Relaxed point defects in MgPd3 (I4/mmm)

Each is one defect in a periodic cell, named by the atoms that it adds and removes. Nearby atoms may have rearranged, and its site needn't be the most stable one. Unless it was free, the lattice is the bulk crystal's, which may come from another functional.

One Mg vacancy (Mg17Pd54), relaxed in r2SCAN:
71
Lattice="5.8943 5.8943 7.8711 5.8943 -5.8943 7.8711 23.5773 0 15.7421" pbc="T T T"
Pd 3.918 -1.956 3.932
Pd 5.894 0 3.945
Pd 3.918 1.956 3.932
Mg 5.894 -1.979 5.935
Pd 7.876 0 5.894
Mg 5.894 1.979 5.935
Pd 7.852 -1.972 7.875
Pd 5.894 0 7.856
Pd 9.821 0 7.881
Pd 7.852 1.972 7.875
Pd 7.834 -3.955 9.836
Mg 9.806 -1.983 9.819
Pd 7.852 0 9.844
Pd 11.789 0 9.849
Mg 9.806 1.983 9.819
Pd 7.834 3.955 9.836
Pd 11.789 -1.971 11.801
Pd 9.818 0 11.801
Pd 13.759 0 11.801
Pd 17.683 0 11.816
Pd 11.789 1.971 11.801
Mg 15.723 -3.934 13.794
Pd 13.748 -1.96 13.771
Pd 17.683 -1.982 13.765
Mg 11.789 0 13.783
Mg 15.704 0 13.806
Mg 19.662 0 13.806
Pd 13.748 1.96 13.771
Pd 17.683 1.982 13.765
Mg 15.723 3.934 13.794
Pd 15.711 -1.958 15.746
Pd 19.655 -1.958 15.746
Pd 17.683 0 15.727
Pd 15.711 1.958 15.746
Pd 19.655 1.958 15.746
Pd 17.683 -3.926 15.752
Pd 13.723 0 15.768
Pd 21.643 0 15.768
Pd 17.683 3.926 15.752
Mg 19.665 -3.912 17.69
Pd 17.683 -1.958 17.715
Pd 21.638 -1.939 17.707
Mg 15.723 0 17.688
Mg 19.643 0 17.688
Pd 21.638 1.939 17.707
Pd 17.683 1.958 17.715
Mg 19.665 3.912 17.69
Pd 23.577 -1.93 19.645
Pd 21.647 0 19.645
Pd 25.508 0 19.645
Pd 23.577 1.93 19.645
Pd 21.621 -3.918 19.674
Pd 25.533 -3.918 19.674
Pd 19.659 -1.956 19.674
Pd 19.659 1.956 19.674
Pd 21.621 3.918 19.674
Pd 25.533 3.918 19.674
Pd 27.512 -3.935 21.642
Pd 23.577 0 21.65
Pd 27.49 0 21.637
Pd 27.512 3.935 21.642
Mg 25.537 -1.96 21.665
Mg 25.537 1.96 21.665
Pd 29.472 -3.96 23.639
Pd 27.514 -1.972 23.617
Pd 25.545 0 23.623
Pd 27.514 1.972 23.617
Pd 29.472 3.96 23.639
Mg 29.472 -1.96 25.559
Pd 27.514 0 25.586
Mg 29.472 1.96 25.559

One Pd vacancy (Mg18Pd53), relaxed in r2SCAN:
71
Lattice="5.8943 5.8943 7.8711 5.8943 -5.8943 7.8711 23.5773 0 15.7421" pbc="T T T"
Pd 3.913 -1.956 3.942
Pd 5.894 0 3.944
Pd 3.913 1.956 3.942
Mg 5.894 -1.951 5.924
Pd 7.898 0 5.892
Mg 5.894 1.951 5.924
Pd 5.894 -3.914 7.856
Pd 7.883 -1.946 7.864
Pd 5.894 0 7.863
Pd 9.86 0 7.882
Pd 7.883 1.946 7.864
Pd 5.894 3.914 7.856
Pd 7.865 -3.923 9.823
Mg 9.824 -1.964 9.839
Mg 9.824 1.964 9.839
Pd 7.865 3.923 9.823
Pd 7.855 0 9.857
Pd 11.789 0 9.872
Pd 11.789 -1.972 11.83
Pd 9.817 0 11.83
Pd 13.76 0 11.83
Pd 17.683 0 11.815
Pd 11.789 1.972 11.83
Mg 15.782 -3.993 13.788
Pd 13.774 -1.986 13.775
Pd 17.683 -2.003 13.763
Mg 11.789 0 13.803
Mg 15.732 0 13.795
Mg 19.634 0 13.795
Pd 13.774 1.986 13.775
Pd 17.683 2.003 13.763
Mg 15.782 3.993 13.788
Pd 15.737 -1.988 15.735
Pd 19.629 -1.988 15.735
Pd 13.769 0 15.727
Pd 17.683 0 15.734
Pd 21.597 0 15.727
Pd 15.737 1.988 15.735
Pd 19.629 1.988 15.735
Pd 17.683 -3.965 15.753
Pd 17.683 3.965 15.753
Mg 23.577 0 17.641
Mg 19.647 -3.93 17.71
Pd 17.683 -1.961 17.728
Pd 21.606 -1.971 17.694
Mg 15.718 0 17.686
Mg 19.648 0 17.686
Pd 17.683 1.961 17.728
Pd 21.606 1.971 17.694
Mg 19.647 3.93 17.71
Pd 21.621 -3.913 19.684
Pd 25.533 -3.913 19.684
Pd 19.664 -1.956 19.684
Pd 23.577 -1.939 19.653
Pd 21.638 0 19.653
Pd 25.516 0 19.653
Pd 23.577 1.939 19.653
Pd 19.664 1.956 19.684
Pd 21.621 3.913 19.684
Pd 25.533 3.913 19.684
Pd 27.486 -3.909 21.646
Pd 27.468 0 21.634
Pd 27.486 3.909 21.646
Mg 25.478 -1.901 21.66
Mg 25.478 1.901 21.66
Pd 27.483 -1.946 23.606
Pd 25.506 0 23.624
Pd 27.483 1.946 23.606
Mg 29.472 -1.965 25.557
Pd 27.511 0 25.599
Mg 29.472 1.965 25.557
